Relaxed structures: Tl3Hf on amorphous Al2O3

The learned potential PET-MAD made the oxide and the electrode by melting and quenching. DFT then relaxed the atoms toward forces of 0.1 eV/Å.

A periodic stack of oxide and electrode (Al58Hf11O87Tl34), relaxed in r2SCAN:
190
Lattice="10.5 0 0 0 10.5 0 0 0 28.5543" pbc="T T T"
O 8.864 2.671 0.113
O 0.791 6.985 0.264
O 6.409 6.976 0.331
O 8.814 8.607 0.334
Al 1.547 3.311 0.371
Al 8.419 10.419 0.447
O 4.359 10.488 0.372
O 9.023 6.083 0.455
O 3.341 2.824 0.594
Al 4.676 1.621 0.676
Al 5.107 6.038 1.04
O 1.784 9.742 1.004
O 0.146 4.251 1.053
Al 7.425 8.039 1.253
O 0.929 1.776 1.362
O 3.498 6.66 1.365
O 6.943 9.668 1.482
Al 10.449 5.924 1.626
Al 9.188 2.609 1.869
O 8.569 0.912 1.954
O 5.822 1.715 2.017
O 7.838 3.743 2.424
O 5.793 5.309 2.445
Al 6.92 0.382 2.747
Al 2.01 9.793 2.724
O 1.149 6.506 2.83
O 7.395 7.311 2.861
Al 7.691 5.456 3.031
Al 2.833 6.801 2.972
Al 0.988 1.585 3.153
Al 6.445 2.905 3.165
O 9.427 5.818 3.227
O 10.195 2.794 3.349
O 2.696 0.812 3.356
O 0.416 10.332 3.432
O 2.777 8.455 3.634
O 3.37 5.486 3.987
O 6.099 9.736 4.038
O 7.212 1.598 4.125
Al 5.195 5.262 4.129
O 5.129 3.465 4.187
Al 0.159 6.452 4.324
Al 6.637 8.042 4.269
O 7.068 5.068 4.668
O 5.292 6.976 4.734
O 1.398 2.239 4.992
Al 0.048 3.37 4.987
Al 2.646 1.045 5.144
O 0.482 8.013 5.123
Al 0.118 9.79 5.088
O 0.831 5.012 5.232
Al 2.481 8.505 5.474
Al 2.622 5.215 5.611
Al 5.37 10.344 5.592
O 4.303 1.286 5.694
O 7.642 8.105 5.691
Al 7.836 1.63 5.78
O 9.027 3.077 5.839
O 1.773 10.115 5.771
O 9.243 0.08 5.854
Al 4.923 2.972 5.885
O 4.225 9.06 6.037
Al 7.731 4.335 6.164
O 2.897 6.907 6.203
O 3.746 4.15 6.351
Al 4.659 7.359 6.392
O 6.822 0.257 6.526
O 6.608 2.958 6.454
Al 8.09 9.512 6.711
O 8.283 5.578 7.186
Al 7.5 7.111 7.361
O 5.788 6.948 7.554
O 8.241 8.527 8.102
Tl 1.954 2.829 9.03
Tl 9.595 4.465 9.467
Tl 4.55 1.216 9.878
Tl 1.538 6.372 9.941
Tl 7.397 10.11 10.341
Tl 7.032 3.335 10.66
Tl 10.175 1.56 10.949
Tl 3.844 4.576 11.228
Tl 5.388 7.423 11.329
Tl 1.781 9.118 11.336
Tl 8.768 6.4 12.193
Tl 2.417 1.916 12.284
Tl 4.671 10.062 12.688
Tl 0.771 4.821 12.793
Tl 9.407 10 12.937
Hf 5.388 2.47 13.022
Hf 6.127 5.224 13.414
Tl 8.526 3.217 13.639
Tl 3.127 7.24 13.63
Hf 7.174 8.203 13.887
Hf 1.821 10.052 14.22
Hf 3.383 4.373 14.602
Tl 7.111 0.612 14.84
Tl 10.298 7.765 14.848
Hf 0.624 2.43 14.864
Hf 8.23 5.77 15.532
Tl 3.537 1.613 15.553
Hf 4.767 9.404 15.72
Hf 6.104 3.453 15.844
Tl 0.811 5.141 16.147
Tl 5.253 6.546 16.135
Tl 9.89 0.017 16.207
Hf 7.55 8.568 16.849
Tl 2.394 8.094 16.854
Tl 8.945 3.065 17.312
Tl 5.801 0.788 17.756
Tl 1.481 1.865 17.877
Tl 4.105 3.928 18.04
Tl 10.113 7.466 18.18
Tl 7.25 5.66 18.416
Tl 1.276 4.819 19.196
Tl 8.379 10.373 19.192
Hf 6.738 3.011 19.666
Tl 1.182 10.015 20.205
Tl 9.843 2.237 20.293
O 2.23 6.28 21.092
O 9.867 7.711 21.166
O 5.978 2.066 21.313
O 4.978 4.801 21.285
Al 6.525 5.536 21.631
O 7.615 4.133 21.677
Al 0.778 6.932 21.815
O 6.934 7.208 21.78
Al 3.604 5.664 21.95
Al 8.503 8.108 22.131
O 7.46 9.561 22.115
Al 6.724 0.646 22.161
Al 9.396 4.072 22.272
O 0.133 5.406 22.646
Al 5.83 8.461 22.654
Al 6.137 3.251 22.765
O 4.257 7.264 22.76
O 5.192 10.218 22.796
O 1.39 7.987 23.151
O 7.26 1.815 23.409
O 2.888 4.691 23.35
O 6.157 4.964 23.532
O 4.776 2.514 23.835
O 9.084 7.823 23.828
O 9.232 3.695 23.944
Al 4.453 0.685 24.044
Al 1.19 5.022 24.045
Al 2.904 7.438 24.063
O 6.424 7.958 24.231
Al 3.083 3.139 24.428
O 2.785 1.135 24.466
Al 5.821 6.306 24.597
Al 8.334 2.448 24.658
Al 0.198 7.866 24.671
O 1.375 3.472 24.873
O 1.441 6.518 25.001
O 3.254 8.991 25.021
O 0.447 9.64 25.218
O 4.217 6.63 25.283
Al 7.973 7.895 25.27
Al 2.085 10.295 25.416
O 5.338 0.67 25.597
O 9.629 1.62 25.583
O 8.015 9.68 25.756
Al 5.391 2.421 25.893
O 7.118 2.74 25.913
O 3.926 3.414 26.01
O 7.03 6.403 25.965
Al 0.227 3.006 26.132
Al 9.596 10.426 26.134
Al 4.251 8.086 26.248
O 9.586 7.618 26.275
Al 6.496 10.207 26.574
O 9.976 4.418 26.728
O 5.653 8.768 26.88
O 2.168 10.482 27.162
O 1.116 2.316 27.501
Al 6.595 5.816 27.528
O 3.155 7.919 27.635
Al 7.308 2.582 27.748
Al 3.898 3.857 27.74
O 7.296 0.714 27.801
O 5.43 2.529 27.809
O 9.933 0.077 27.881
O 7.41 4.387 27.942
O 4.924 5.278 28.005
Al 9.771 7.414 28.001
O 2.364 4.793 28.071
Al 9.195 4.413 28.245
Al 0.994 0.714 28.412
Al 2.413 6.506 28.407
Al 3.075 9.556 28.369

A periodic stack of oxide and electrode (Al58Hf11O87Tl34), relaxed in r2SCAN:
190
Lattice="10.5 0 0 0 10.5 0 0 0 28.4011" pbc="T T T"
O 9.915 1.071 0.148
O 2.606 2.145 0.314
O 7.235 2.677 0.374
O 7.019 7.789 0.576
O 2.327 10.171 0.593
Al 2.333 8.265 0.767
Al 8.304 1.35 0.918
Al 0.427 10.227 0.911
O 4.247 8.325 1.037
O 0.471 3.47 1.14
O 5.253 3.919 1.145
Al 7.091 4.397 1.167
Al 1.591 4.97 1.358
O 2.392 6.663 1.613
Al 2.511 1.149 1.714
O 0.72 8.587 1.714
O 0.037 5.648 2.049
O 6.78 5.853 2.346
Al 7.352 7.505 2.322
O 0.951 0.755 2.437
Al 9.874 4.026 2.396
O 8.655 0.926 2.549
O 8.145 3.916 2.495
Al 4.287 3.608 2.579
O 2.784 4.523 2.742
Al 0.151 7.262 2.73
Al 4.628 8.497 2.739
O 3.784 1.854 2.837
O 8.932 7.628 3.137
O 6.337 8.762 3.111
Al 2.804 6.228 3.254
Al 10.079 1.23 3.478
O 4.27 7.046 3.718
O 3.772 9.73 3.68
O 10.219 3.005 3.822
Al 7.202 4.844 3.897
O 5.317 4.064 3.955
O 1.36 6.849 4.032
Al 4.314 0.859 4.186
O 6.046 0.755 4.649
O 9.124 5.417 4.626
Al 6.571 9.532 4.758
O 6.908 6.46 4.878
Al 8.621 7.129 4.926
O 10.039 0.442 5.061
O 7.603 3.486 5.109
Al 9.375 3.796 5.199
Al 5.257 6.91 5.276
O 8.036 8.905 5.407
Al 3.523 9.282 5.544
O 2.907 3.309 5.564
Al 4.488 4.108 5.556
O 5.228 8.673 5.652
O 3.533 0.558 5.792
Al 6.738 2.092 5.765
Al 1.222 6.968 5.836
O 10.107 7.734 5.818
Al 9.644 9.431 6.016
O 2.387 8.217 6.14
O 4.501 5.687 6.167
O 5.183 2.68 6.439
O 10.309 2.985 6.492
O 1.21 5.397 6.552
Al 9.664 1.31 6.699
O 7.933 1.384 6.731
Al 1.505 3.708 6.723
Al 3.497 2.029 6.805
O 10.029 10.292 7.475
O 2.244 2.565 7.851
Tl 6.663 0.87 9.297
Tl 10.466 6.222 9.333
Tl 8.232 3.765 9.53
Tl 3.261 5.731 9.503
Tl 9.505 9.536 9.923
Tl 2.094 8.792 10.293
Tl 3.815 1.117 10.384
Tl 6.891 7.228 10.604
Tl 1.18 3.389 10.718
Tl 8.989 1.648 11.634
Tl 5.253 4.502 11.631
Tl 6.934 9.87 12.236
Hf 1.22 0.49 12.254
Tl 3.943 7.456 12.396
Tl 9.672 7.711 12.488
Tl 8.315 4.805 12.571
Tl 1.72 5.526 13.13
Hf 3.249 2.748 13.186
Hf 6.537 2.19 13.314
Hf 4.101 10.434 13.293
Hf 10.46 2.917 13.934
Tl 6.737 7.318 14.072
Hf 1.499 8.53 14.187
Hf 9.506 10.486 14.278
Tl 4.677 5.057 14.883
Hf 1.854 0.916 15.027
Hf 9.937 5.58 15.107
Tl 7.585 3.683 15.618
Tl 6.811 10.408 15.639
Hf 4.67 1.926 15.695
Hf 2.132 3.831 15.901
Tl 3.933 9.076 15.949
Tl 9.107 8.195 16.127
Tl 1.892 6.698 16.541
Tl 10.123 2.086 16.902
Tl 6.285 6.87 17.247
Tl 0.999 9.639 17.638
Tl 8.94 5.396 18.045
Tl 2.632 1.823 18.095
Tl 4.849 4.125 18.055
Tl 7.337 1.718 18.282
Tl 5.022 9.919 18.976
Tl 1.367 4.616 19.136
Tl 3.597 7.033 19.147
Tl 0.047 7.596 19.965
Al 2.961 1.391 20.741
O 4.622 2.044 21.343
O 8.055 8.666 21.303
O 2.262 0.001 21.459
O 7.622 1.258 21.46
O 2.284 2.804 21.73
O 9.93 3.781 21.747
O 10.038 0.969 21.784
O 5.297 10.069 21.939
Al 8.968 2.36 22.008
Al 8.696 10.176 21.963
Al 5.962 1.127 22.098
O 4.287 4.909 22.338
Al 3.884 3.217 22.396
Al 7.51 7.455 22.387
Al 0.861 10.495 22.418
Al 0.973 3.676 22.523
O 5.691 7.432 22.482
O 7.38 5.563 22.734
O 10.259 9.138 22.705
Al 5.623 5.765 22.977
Al 4.868 8.898 23.061
O 1.775 5.015 23.362
O 6.095 1.778 23.736
O 8.416 2.836 23.669
O 8.316 10.423 23.713
Al 8.351 4.603 23.933
O 8.125 7.759 24.011
O 3.374 8.93 24.082
O 1.185 0.315 24.181
O 0.7 2.985 24.187
O 3.9 3.215 24.183
Al 3.388 4.965 24.184
Al 9.415 9.011 24.311
Al 7.81 1.383 24.636
O 5.009 5.714 24.65
O 5.742 9.157 24.609
O 9.764 5.298 24.734
Al 1.874 9.366 24.904
Al 0.857 4.59 25.01
Al 0.523 1.615 25.222
Al 5.146 2.277 25.189
O 0.434 8.398 25.222
Al 7.103 8.361 25.334
O 7.517 4.72 25.55
Al 4.316 9.68 25.59
O 2.411 5.339 25.658
O 4.145 0.957 25.8
O 9.398 1.16 25.76
O 8.469 9.206 26.031
O 6.693 1.372 26.056
Al 5.881 5.339 26.185
O 2.695 9.682 26.433
Al 9.098 4.967 26.49
O 6.734 7.061 26.503
O 1.547 1.776 26.63
O 5.269 3.626 26.593
O 0.078 3.991 26.708
Al 0.31 7.903 26.916
Al 9.146 0.007 27.148
O 9.549 6.683 27.128
O 5.369 9.265 27.065
Al 2.863 5.923 27.243
Al 2.989 0.865 27.323
Al 6.174 0.323 27.377
O 4.593 6.308 27.406
O 1.881 7.397 27.609
Al 7.95 6.902 27.788
O 10.375 9.336 27.798
Al 1.191 3.072 27.908
O 7.814 5.18 28.118
Al 5.366 7.806 28.074
O 7.662 0.061 28.242
O 4.891 1.181 28.227
Al 5.524 2.814 28.169
O 2.233 4.626 28.185

A periodic stack of oxide and electrode (Al58Hf11O87Tl34), relaxed in r2SCAN:
190
Lattice="10.5 0 0 0 10.5 0 0 0 28.8867" pbc="T T T"
O 8.7 8.566 0.075
O 0.425 0.119 0.231
O 6.333 0.339 0.432
O 6.106 7.68 0.444
O 8.528 2.034 0.512
Al 6.998 9.162 0.643
Al 6.91 6.158 0.696
Al 9.799 7.37 0.829
Al 10.021 1.298 1.037
Al 2.61 1.698 1.471
Al 3.924 6.228 1.503
Al 2.3 8.926 1.606
O 5.553 5.361 1.65
O 8.436 6.526 1.699
Al 7.404 1.148 1.82
O 0.809 7.787 1.833
O 0.878 2.047 2.002
O 3.451 2.985 2.175
O 2.688 0.065 2.299
O 3.619 7.874 2.344
O 7.223 9.766 2.357
O 6.511 2.467 2.499
O 2.612 5.472 2.472
O 9.163 0.91 2.597
Al 5.941 4.034 2.896
Al 1.359 6.552 3.108
Al 8.569 6.141 3.399
Al 0.004 1.52 3.516
Al 2.986 3.925 3.528
O 10.324 5.705 3.49
O 7.398 4.812 3.802
Al 2.724 0.495 4.048
Al 7.141 9.126 3.958
O 4.624 4.48 4.063
O 8.372 7.762 4.175
Al 3.897 8.004 4.176
O 0.969 0.295 4.449
O 2.008 7.583 4.403
O 5.758 8.086 4.357
O 10.119 2.864 4.544
O 3.058 2.145 4.593
O 1.828 4.646 4.775
O 3.694 9.725 4.767
Al 0.034 4.573 4.908
O 7.152 10.411 5.273
Al 7.534 4.509 5.601
O 9.039 5.608 5.65
O 4.119 6.814 5.633
O 5.761 2.711 5.727
Al 4.636 5.111 5.695
Al 8.904 7.427 5.842
Al 4.071 2.371 6.054
Al 5.805 7.421 6.076
Al 1.573 7.649 6.145
O 10.367 8.361 6.059
Al 0.541 10.058 6.067
Al 7.011 1.594 6.177
O 6.262 5.603 6.206
Al 9.905 2.469 6.344
O 8.195 2.967 6.275
Al 1.947 4.66 6.631
Al 3.74 9.872 6.593
O 10.113 0.824 6.726
O 0.402 3.844 6.707
O 3.6 4.03 6.669
O 7.489 8.025 6.706
O 2.057 9.279 6.734
O 3.829 1.001 7.028
O 5.186 8.915 6.988
Al 6.812 9.675 6.96
O 1.645 6.265 7.101
O 7.002 0.71 7.687
Tl 6.171 2.523 9.636
Tl 5.772 5.761 9.709
Tl 10.23 1.298 9.769
Tl 10.474 4.31 10.503
Tl 2.511 6.15 10.459
Tl 1.244 9.31 10.741
Tl 7.871 8.102 11.139
Tl 4.541 8.276 11.305
Tl 4.461 0.675 11.691
Tl 8.012 1.21 11.842
Tl 2.916 3.333 11.981
Tl 0.03 6.819 12.343
Hf 8.44 4.316 12.684
Tl 5.927 5.872 12.924
Tl 0.413 2.128 12.98
Tl 5.786 2.88 13.421
Hf 9.813 9.785 13.471
Tl 2.379 9.6 13.556
Tl 2.796 5.879 13.832
Tl 6.849 9.773 13.823
Hf 8.382 7.106 14.385
Hf 4.75 8.009 14.586
Hf 8.678 1.923 14.939
Hf 0.07 4.691 14.859
Hf 0.743 7.846 15.345
Tl 4.615 0.885 15.513
Hf 7.636 4.596 15.511
Tl 2.452 2.991 15.825
Hf 0.724 0.505 15.957
Hf 8.761 9.546 16.24
Tl 6.39 7.406 16.887
Tl 3.167 9.078 16.859
Tl 4.964 4.505 17.017
Tl 2.314 5.896 17.095
Tl 9.283 6.509 17.289
Tl 6.912 2.089 17.366
Tl 10.001 3.443 17.47
Tl 0.42 8.889 18.348
Hf 9.408 0.966 18.741
Tl 2.024 1.172 18.861
Tl 4.937 0.429 18.981
Tl 7.539 9.13 19.049
Tl 4.31 7.49 19.317
Tl 7.196 5.218 19.491
Tl 0.419 5.674 19.768
O 9.101 1.113 20.753
Al 8.48 9.847 21.497
Al 8.202 2.11 21.942
O 10.177 9.276 21.997
O 6.921 3.32 22.094
O 6.806 5.985 22.144
O 3.155 6.756 22.1
O 4.818 1.279 22.273
O 3.727 3.677 22.314
O 2.658 9.941 22.251
O 1.314 1.62 22.364
O 5.254 8.812 22.404
O 7.463 0.539 22.47
Al 3.082 1.248 22.65
O 9.33 3.296 22.645
Al 0.946 10.32 22.601
Al 5.291 3.003 22.666
Al 3.475 8.37 22.688
Al 6.501 7.536 22.809
O 8.007 8.48 22.769
Al 7.945 4.833 22.92
Al 3.025 5.194 22.888
Al 5.845 10.45 22.903
O 9.419 6.048 22.978
Al 9.635 7.832 22.989
Al 0.504 3.04 23.159
O 1.297 4.675 23.288
Al 0.202 5.773 24.212
O 0.418 7.547 24.24
O 0.805 10.164 24.326
O 3.08 1.322 24.436
O 5.41 2.936 24.446
O 3.162 8.18 24.421
O 3.773 5.438 24.508
O 6.056 7.383 24.539
O 5.565 0.033 24.614
O 7.613 4.896 24.639
O 0.513 2.497 24.824
Al 4.369 7.042 25.243
Al 1.548 0.957 25.343
Al 4.633 1.529 25.338
Al 1.496 8.61 25.308
Al 4.749 4.266 25.471
Al 6.967 6.189 25.556
O 0.035 5.16 25.857
Al 5.746 9.65 26.172
O 5.44 5.66 26.3
O 2.155 10.004 26.343
O 3.914 2.998 26.365
Al 0.357 3.376 26.396
O 8.344 6.832 26.543
O 2.153 7.205 26.62
O 4.669 8.269 26.632
O 10.439 8.899 26.819
O 7.325 9.413 26.792
O 4.967 0.601 26.859
O 1.301 1.837 26.963
Al 8.747 8.523 27.123
O 9.319 3.576 27.278
Al 9.246 5.428 27.266
Al 2.706 2.732 27.556
O 1.716 4.199 27.595
Al 3.375 7.929 27.731
Al 1.646 5.939 27.781
Al 1.128 9.864 27.757
O 6.252 2.821 28.022
Al 7.871 3.264 28.29
Al 5.31 1.434 28.354
O 10.465 6.269 28.435
O 7.806 5.078 28.497
O 3.476 1.733 28.8
O 3.177 6.441 28.781
O 2.484 9.046 28.761

A periodic stack of oxide and electrode (Al58Hf11O87Tl34), relaxed in r2SCAN:
190
Lattice="10.5 0 0 0 10.5 0 0 0 28.1274" pbc="T T T"
O 7.867 3.209 0.176
O 8.792 5.827 0.154
O 8.169 0.451 0.337
Al 4.778 5.227 0.54
O 5.208 3.445 0.723
Al 7.543 7.07 0.733
O 5.775 6.609 0.802
O 3.063 5.365 1.028
O 4.445 0.806 1.179
O 3.623 8.575 1.19
Al 1.978 7.653 1.326
O 0.532 6.428 1.379
Al 2.802 10.23 1.387
Al 0.672 2.14 1.468
Al 6.795 3.284 1.617
O 6.929 8.614 1.664
O 1.484 3.57 1.939
Al 8.423 0.726 2.02
Al 5.208 8.12 1.989
O 2.052 1.184 2.107
O 1.329 9.2 2.074
O 6.895 1.619 2.419
O 8.279 6.743 2.396
O 9.765 1.82 2.498
Al 2.019 5.169 2.57
Al 5.292 0.863 2.732
O 6.635 4.571 2.714
O 9.102 9.804 2.736
Al 9.953 6.329 2.812
O 2.464 6.903 2.927
Al 8.074 8.423 3.048
Al 2.659 2.558 3.203
O 5.178 9.671 3.169
O 5.092 7.068 3.519
O 3.198 4.24 3.597
Al 0.301 9.254 3.568
O 0.482 5.248 3.736
O 4.274 1.838 3.79
Al 6.362 5.768 3.949
O 9.799 7.764 3.93
Al 10.269 1.655 4.205
O 1.412 2.247 4.434
Al 3.26 7.395 4.43
O 7.312 8.444 4.669
O 0.004 0.015 4.79
Al 5.71 9.255 4.829
O 1.723 8.533 4.913
O 8.928 2.271 5.14
Al 3.806 4.617 5.218
O 7.77 5.883 5.168
O 5.466 5.053 5.311
O 6.03 0.421 5.42
Al 0.954 5.336 5.447
O 2.684 5.988 5.488
Al 8.731 7.37 5.52
O 4.141 8.658 5.511
Al 4.69 1.805 5.616
Al 7.453 1.472 6.015
O 3.176 0.808 6.138
O 6.232 2.751 6.138
O 3.507 3.172 6.134
Al 2.714 9.64 6.097
Al 1.917 2.289 6.181
O 10.418 6.511 6.19
O 0.809 3.862 6.346
Al 6.952 4.518 6.378
Al 0.593 8.092 6.379
O 9.45 8.734 6.463
Al 9.77 2.954 6.677
Al 10.055 10.47 6.653
O 0.432 1.556 6.955
O 8.486 0.66 7.126
O 8.429 3.898 7.168
O 1.303 9.461 7.197
Tl 6.121 5.868 8.65
Tl 5.448 2.75 9.518
Tl 6.866 10.196 9.491
Tl 9.89 4.202 9.615
Tl 3.753 7.846 9.571
Tl 3.457 0.299 9.869
Tl 9.02 7.315 10.327
Hf 4.248 5.306 11.018
Tl 2.277 2.978 11.097
Tl 0.534 9.685 11.064
Tl 7.377 4.703 11.368
Tl 1.145 6.373 11.518
Hf 6.375 7.648 11.543
Tl 7.879 1.674 11.712
Tl 5.295 10.275 12.711
Tl 10.314 3.51 13.02
Hf 3.702 7.594 12.974
Tl 8.585 9.49 12.962
Tl 4.95 2.66 13.056
Tl 2.238 0.693 13.33
Hf 8.736 6.46 13.506
Hf 2.611 4.854 13.634
Hf 5.666 5.532 13.701
Tl 1.024 8.194 14.119
Hf 6.386 8.187 14.715
Tl 7.801 3.274 14.767
Tl 10.447 0.5 15.603
Tl 0.284 5.511 15.59
Tl 7.168 0.5 15.772
Hf 3.864 6.597 15.821
Tl 1.951 2.751 15.941
Tl 3.804 9.559 15.903
Hf 9.193 8.188 16.095
Tl 4.753 3.769 16.317
Hf 7.295 5.887 16.265
Tl 1.258 8.315 17.604
Tl 10.073 3.097 17.908
Tl 5.03 1.213 18.037
Tl 6.897 8.32 18.026
Tl 2.054 5.291 18.283
Hf 9.504 6.005 18.395
Tl 7.074 3.55 18.552
Tl 9.216 0.152 18.809
Tl 5.038 5.958 19.003
Tl 4.008 9.06 19.308
O 9.502 6.117 20.465
O 0.064 0.658 21.175
O 2.944 0.552 21.363
Al 10.325 7.39 21.504
Al 9.085 4.818 21.63
O 1.313 8.433 21.624
O 7.872 1.876 21.723
Al 1.414 10.242 21.672
O 10.234 3.488 21.913
Al 9.553 1.756 21.994
O 7.383 4.539 21.952
O 4.984 3.022 22.117
Al 3.569 1.901 22.206
O 9.098 8.341 22.216
O 0.957 6.074 22.269
Al 6.726 2.933 22.407
O 6.331 7.407 22.503
O 2.623 3.412 22.558
Al 1.137 4.315 22.677
Al 2.169 7.321 22.892
Al 4.169 4.356 23.121
O 3.482 6.018 23.072
O 3.626 8.452 23.124
Al 7.644 8.527 23.118
O 9.094 5.721 23.193
Al 7.274 5.962 23.195
Al 4.855 7.156 23.505
O 1.556 10.429 23.494
O 4.061 1.051 23.778
O 9.511 1.246 23.774
O 5.747 5.226 23.762
O 7.109 10.003 23.753
Al 3.247 9.985 23.866
O 6.64 2.272 24.169
Al 7.822 0.916 24.365
O 0.736 4.594 24.37
Al 10.324 6.185 24.436
O 7.745 7.323 24.494
O 1.134 7.515 24.52
Al 0.447 0.694 24.61
O 4.286 3.688 24.828
Al 4.992 2.085 24.881
O 5.146 7.048 25.314
O 1.094 2.104 25.527
O 3.148 9.382 25.543
Al 5.149 5.184 25.562
Al 0.327 3.719 25.821
O 9.695 5.944 26.046
Al 6.84 7.228 25.971
Al 1.514 8.598 25.983
O 0.619 10.169 26.042
O 8.051 0.684 26.121
O 9.167 3.286 26.238
O 6.798 5.378 26.374
O 4.72 1.383 26.497
Al 4.157 10.119 26.804
Al 1.449 1.161 27.029
Al 8.3 4.659 27.041
O 4.109 5.005 27.009
O 5.71 9.498 27.031
O 0.972 4.673 27.217
O 7.757 8.07 27.277
Al 7.378 9.866 27.279
Al 8.75 1.857 27.381
O 1.298 7.625 27.482
O 2.625 0.003 27.738
O 2.662 2.607 27.717
Al 2.576 4.374 27.746
Al 0.03 6.234 27.671
O 0.046 1.69 28.014
Al 4.308 2.093 28.097

A periodic stack of oxide and electrode (Al58Hf11O87Tl34), relaxed in r2SCAN:
190
Lattice="10.5 0 0 0 10.5 0 0 0 27.8321" pbc="T T T"
O 7.789 8.384 0.164
Al 10.183 3.322 0.526
O 2.206 5.912 0.541
O 7.182 5.64 0.754
Al 0.558 6.346 0.774
O 1.471 3.193 1.11
O 4.579 1.696 1.202
O 4.387 4.582 1.248
O 9.371 1.897 1.318
O 6.78 3.126 1.366
O 10.16 4.933 1.428
O 2.718 9.565 1.412
O 6.975 0.192 1.504
Al 5.194 10.378 1.536
Al 10.243 0.358 1.631
Al 7.536 8.98 1.844
Al 7.698 1.731 1.854
Al 3.092 5.539 1.997
O 0.58 7.629 2.048
O 5.757 8.615 2.018
Al 5.139 3.157 2.05
O 1.152 1.029 2.362
O 9.264 9.566 2.394
Al 7.245 5.87 2.507
Al 2.104 8.349 2.53
O 3.368 7.163 2.728
O 8.052 7.444 2.733
Al 1.626 2.884 2.861
Al 2.706 0.361 2.954
O 4.482 0.047 3.204
Al 9.83 4.691 3.154
O 8.107 4.539 3.298
Al 5.001 7.635 3.282
Al 9.7 7.87 3.26
O 2.374 4.651 3.367
O 5.748 6.041 3.418
O 7.702 1.824 3.569
O 2.895 2.003 3.703
O 0.107 3.242 3.746
O 5.585 3.416 3.738
O 10.063 6.177 3.925
O 1.877 9.498 3.874
Al 7.366 3.395 4.465
Al 5.137 4.789 4.842
O 5.037 8.536 4.788
Al 5.159 10.312 4.862
O 9.955 0.565 4.998
Al 8.196 0.937 5.014
O 10.146 8.32 4.963
Al 2.588 5.15 5.203
Al 0.649 9.734 5.233
Al 10.373 2.321 5.3
O 6.769 0.109 5.405
O 4.058 6.178 5.368
Al 3.042 2.2 5.47
O 3.723 3.808 5.62
Al 10.291 6.606 5.623
O 8.635 2.625 5.652
O 6.686 4.561 5.69
O 3.897 0.655 5.879
O 1.41 2.38 6.026
O 1.295 5.886 5.999
Al 4.788 7.544 6.26
O 9.023 6.142 6.7
O 1.467 9.833 6.707
Al 7.363 5.676 6.911
O 6.255 6.996 6.986
Al 3.092 10.074 7.147
O 4.067 8.671 7.345
Tl 6.444 8.812 8.807
Tl 10.207 6.435 9.058
Tl 10.063 1.8 9.362
Tl 7.031 4.475 9.354
Tl 3.562 0.963 9.483
Tl 4.028 5.287 10.098
Tl 1.441 4.065 10.74
Tl 9.647 9.367 10.767
Tl 5.445 2.414 11.262
Tl 7.509 7.056 11.415
Tl 8.571 3.665 11.656
Tl 2.035 1.214 11.971
Tl 4.165 8.792 12.061
Hf 10.39 6.304 12.3
Tl 6.81 10.39 12.357
Hf 5.749 5.051 12.622
Tl 1.313 8.904 13.128
Tl 2.833 5.952 13.164
Tl 9.547 0.918 13.37
Hf 0.37 3.575 13.528
Hf 3.584 3.103 13.698
Hf 8.881 8.45 13.781
Hf 6.829 2.704 14.19
Hf 8.307 5.357 14.357
Tl 6.199 7.634 14.678
Tl 4.618 0.579 15.025
Hf 1.685 0.999 15.045
Hf 0.486 6.351 15.203
Hf 5.105 5.043 15.469
Tl 3.321 8.126 15.791
Tl 7.612 0.02 15.872
Tl 0.129 9.205 16.227
Tl 2.341 4.086 16.259
Tl 9.693 3.468 16.395
Tl 6.771 3.158 17.127
Tl 8.395 6.889 17.1
Tl 3.782 1.91 17.847
Tl 5.867 8.542 17.793
Tl 0.868 1.14 17.894
Tl 1.234 6.698 18.129
Tl 4.484 5.342 18.401
Tl 2.834 9.287 18.788
Tl 8.546 1.268 18.943
Hf 0.858 3.88 19.038
O 9.748 4.249 19.943
Tl 5.832 2.764 20.012
Al 2.909 5.556 20.716
O 2.111 3.878 20.789
O 3.992 8.548 21.065
Al 8.761 4.357 21.373
O 7.155 4.946 21.355
O 9.498 8.023 21.462
O 6.994 10.076 21.454
O 1.784 6.777 21.62
O 6.41 7.662 21.758
Al 5.424 9.206 21.757
O 8.619 2.633 21.918
Al 7.963 8.589 21.911
Al 5.966 5.965 22.017
Al 7.365 1.248 22.122
O 4.168 5.67 22.128
Al 0.111 7.008 22.248
O 0.925 1.6 22.27
Al 2.117 2.977 22.284
Al 2.97 7.944 22.304
O 9.936 5.331 22.459
Al 9.824 1.87 22.932
O 1.992 9.285 22.925
O 3.202 1.764 23.026
O 8.848 0.426 23.11
O 4.873 9.941 23.225
Al 1.924 0.486 23.271
O 2.056 4.386 23.451
O 6.437 1.722 23.587
O 7.913 8.491 23.695
Al 0.356 4.734 23.849
O 6.287 5.917 23.835
Al 4.717 2.025 23.894
Al 3.571 5.293 23.901
O 3.156 7.294 23.992
O 10.337 3.064 24.093
O 4.779 3.799 24.09
O 0.384 7.331 24.113
Al 6.848 7.418 24.565
Al 1.662 8.601 24.595
Al 8.598 9.942 24.601
O 1.105 0.024 24.817
Al 6.32 4.403 24.794
O 7.798 3.446 24.902
Al 5.407 10.007 24.867
O 5.436 8.252 25.222
O 7.053 10.406 25.326
O 4.543 1.018 25.364
Al 7.365 1.689 25.36
O 10.109 5.185 25.365
O 9.168 1.217 25.608
Al 9.688 6.924 25.568
O 9.525 8.862 25.649
Al 9.474 3.442 25.658
O 3.568 5.611 25.678
Al 3.984 7.36 25.845
O 7.818 6.785 25.895
O 2.665 8.616 26.186
Al 0.34 0.798 26.311
O 5.987 4.681 26.513
O 0.48 2.684 26.712
O 6.494 2.186 26.829
O 3.702 3.146 26.953
O 2.083 0.829 27.135
Al 4.829 1.613 27.126
Al 4.309 4.969 27.208
O 8.817 3.74 27.295
O 4.962 6.855 27.332
O 10.255 7.187 27.294
Al 6.78 6.929 27.443
Al 9.402 8.768 27.392
Al 2.151 2.562 27.458
Al 2.96 9.844 27.504
O 4.675 10.262 27.583
Al 7.114 3.908 27.659
O 10.305 10.235 27.772
